Relaxed structures from a DFT study of N on Si's site next to Zn on Si's site in Si (Fd-3m)

They can include metastable forms, forms that only their symmetry keeps from distorting, and reference structures, such as a clean host or a free molecule. Many lattices were held, and may come from another functional. Learned potentials proposed many of the starting structures, and made any amorphous part.

A supercell with the defect (1 N, 214 Si and 1 Zn atoms, charge -1), relaxed in r2SCAN:
216
Lattice="16.3327 0 0 0 0 16.3327 0 -16.3327 0" pbc="T T T"
Si 0.677 -15.654 0.68
Si 6.103 -15.657 0.664
Si 11.568 -15.651 0.686
Si 3.395 -12.939 0.672
Si 8.843 -12.932 0.684
Si 14.29 -12.929 0.685
Si 0.677 -10.223 0.666
Si 6.122 -10.21 0.679
Si 11.571 -10.204 0.684
Si 3.401 -7.489 0.678
Si 8.848 -7.484 0.679
Si 14.296 -7.464 0.663
Si 0.679 -4.76 0.678
Si 6.127 -4.763 0.678
Si 11.577 -4.757 0.672
Si 3.398 -2.04 0.678
Si 8.861 -2.037 0.666
Si 14.292 -2.038 0.68
Si 4.758 -14.295 2.041
Si 15.651 -14.292 2.046
Si 2.037 -11.569 2.034
Si 7.484 -11.569 2.043
Si 15.65 -8.857 2.03
Si 4.763 -8.847 2.041
Si 10.209 -8.845 2.043
Si 2.04 -6.126 2.039
Si 7.486 -6.124 2.041
Si 12.934 -6.119 2.04
Si 4.765 -3.401 2.039
Si 10.208 -3.398 2.034
Si 15.653 -3.399 2.044
Si 2.038 -0.681 2.044
Si 7.496 -0.678 2.032
Si 12.932 -0.678 2.045
Si 10.209 -14.292 2.051
Si 12.931 -11.569 2.05
Si 3.398 -15.653 3.409
Si 8.863 -15.657 3.425
Si 14.301 -15.662 3.417
Si 0.68 -12.923 3.398
Si 6.124 -12.935 3.403
Si 11.578 -12.939 3.419
Si 3.401 -10.211 3.4
Si 8.848 -10.21 3.405
Si 14.295 -10.225 3.424
Si 0.676 -7.495 3.394
Si 6.124 -7.486 3.403
Si 11.573 -7.486 3.403
Si 3.398 -4.759 3.405
Si 8.849 -4.763 3.4
Si 14.291 -4.76 3.408
Si 0.68 -2.042 3.412
Si 6.132 -2.038 3.395
Si 11.561 -2.04 3.398
Si 2.031 -14.276 4.755
Si 7.487 -14.295 4.77
Si 12.944 -14.303 4.788
Si 4.764 -11.571 4.764
Si 10.211 -11.571 4.768
Si 15.651 -11.606 4.803
Si 2.04 -8.849 4.762
Si 7.486 -8.847 4.764
Si 12.934 -8.848 4.769
Si 4.763 -6.124 4.764
Si 10.21 -6.125 4.763
Si 15.659 -6.127 4.761
Si 2.04 -3.401 4.777
Si 7.488 -3.401 4.762
Si 12.914 -3.393 4.753
Si 4.765 -0.688 4.762
Si 10.246 -0.678 4.804
Si 15.657 -0.685 4.788
Si 6.119 -15.653 6.129
Si 0.708 -15.647 6.126
Si 3.403 -12.931 6.125
Si 8.855 -12.939 6.132
Si 0.679 -10.211 6.129
Si 6.127 -10.211 6.126
Si 11.577 -10.216 6.132
Si 3.398 -7.483 6.13
Si 8.849 -7.489 6.126
Si 14.291 -7.48 6.128
Si 0.659 -4.753 6.135
Si 6.122 -4.759 6.13
Si 11.569 -4.765 6.124
Si 14.283 -2.071 6.123
Si 3.391 -2.022 6.136
Si 8.849 -2.04 6.129
Si 11.642 -15.666 6.2
Si 14.305 -13.003 6.2
Si 4.772 -14.276 7.496
Si 10.223 -14.3 7.495
Si 2.042 -11.57 7.486
Si 7.493 -11.569 7.49
Si 12.94 -11.583 7.495
Si 10.208 -8.854 7.49
Si 4.765 -8.849 7.487
Si 15.653 -8.844 7.488
Si 2.041 -6.109 7.487
Si 7.489 -6.125 7.487
Si 12.915 -6.133 7.496
Si 4.75 -3.401 7.487
Si 10.21 -3.402 7.485
Si 15.62 -3.397 7.487
Si 7.483 -0.681 7.489
Si 2.038 -0.648 7.489
Si 15.676 -14.4 7.593
Si 13.04 -0.705 7.593
Si 3.402 -15.647 8.819
Si 0.68 -12.934 8.847
Si 6.129 -12.923 8.847
Si 3.398 -10.211 8.849
Si 0.68 -7.477 8.847
Si 11.562 -7.491 8.847
Si 8.849 -4.76 8.849
Si 14.287 -4.762 8.816
Zn 0.74 -2.103 8.787
Si 6.116 -2.042 8.848
Si 11.572 -2.041 8.846
Si 8.847 -15.654 8.851
Si 11.598 -12.959 8.855
Si 8.861 -10.223 8.851
Si 14.293 -10.208 8.85
Si 6.133 -7.495 8.851
Si 3.392 -4.753 8.868
Si 14.465 -15.826 9.149
Si 1.935 -14.4 10.184
Si 7.482 -14.292 10.209
Si 12.964 -14.325 10.23
Si 4.725 -11.606 10.209
Si 10.228 -11.588 10.212
Si 15.649 -11.574 10.211
Si 7.497 -8.857 10.21
Si 2.039 -8.844 10.207
Si 12.933 -8.842 10.209
Si 4.766 -6.126 10.201
Si 10.247 -6.084 10.208
Si 15.659 -6.098 10.201
Si 2.041 -3.397 10.24
Si 7.484 -3.399 10.207
Si 13.042 -3.293 10.18
Si 4.739 -0.685 10.203
Si 10.213 -0.676 10.211
N 15.401 -0.428 10.459
Si 0.379 -15.826 11.395
Si 14.465 -1.741 11.395
Si 6.111 -15.662 11.559
Si 11.558 -15.637 11.585
Si 3.327 -13.002 11.555
Si 8.842 -12.929 11.57
Si 14.275 -12.919 11.585
Si 0.677 -10.208 11.567
Si 6.103 -10.225 11.565
Si 11.568 -10.203 11.57
Si 3.399 -7.481 11.569
Si 8.864 -7.464 11.564
Si 14.302 -7.47 11.558
Si 0.711 -4.763 11.573
Si 6.12 -4.76 11.569
Si 11.642 -4.688 11.553
Si 3.404 -2.071 11.577
Si 8.847 -2.038 11.568
Si 15.68 -3.293 12.818
Si 1.934 -0.706 12.82
Si 4.739 -14.303 12.916
Si 10.196 -14.281 12.94
Si 15.63 -14.325 12.895
Si 2.032 -11.583 12.92
Si 7.477 -11.569 12.929
Si 12.921 -11.556 12.939
Si 4.758 -8.848 12.926
Si 10.21 -8.837 12.928
Si 15.651 -8.842 12.927
Si 2.032 -6.133 12.945
Si 7.488 -6.119 12.926
Si 12.945 -6.099 12.915
Si 4.774 -3.393 12.946
Si 10.224 -3.392 12.92
Si 7.482 -0.678 12.928
Si 12.965 -0.659 12.895
Si 3.327 -15.666 14.218
Si 14.307 -4.688 14.218
Si 8.841 -15.651 14.292
Si 14.275 -15.637 14.302
Si 0.672 -12.96 14.261
Si 6.109 -12.939 14.282
Si 11.562 -12.923 14.298
Si 3.395 -10.216 14.283
Si 8.844 -10.204 14.289
Si 14.29 -10.202 14.292
Si 0.68 -7.491 14.298
Si 6.125 -7.486 14.287
Si 11.578 -7.469 14.282
Si 3.403 -4.765 14.291
Si 8.856 -4.757 14.283
Si 0.681 -2.041 14.288
Si 6.13 -2.04 14.299
Si 11.598 -2.032 14.262
Si 2.032 -14.3 15.637
Si 4.759 -11.571 15.649
Si 15.647 -11.588 15.632
Si 10.211 -6.12 15.649
Si 15.652 -6.084 15.613
Si 12.94 -3.392 15.636
Si 4.724 -0.678 15.614
Si 10.227 -0.675 15.632
Si 15.649 -0.676 15.647
Si 7.477 -14.292 15.651
Si 12.92 -14.281 15.664
Si 10.204 -11.564 15.656
Si 2.037 -8.854 15.652
Si 7.484 -8.845 15.651
Si 12.932 -8.837 15.651
Si 4.764 -6.125 15.65
Si 2.042 -3.402 15.65
Si 7.494 -3.398 15.652
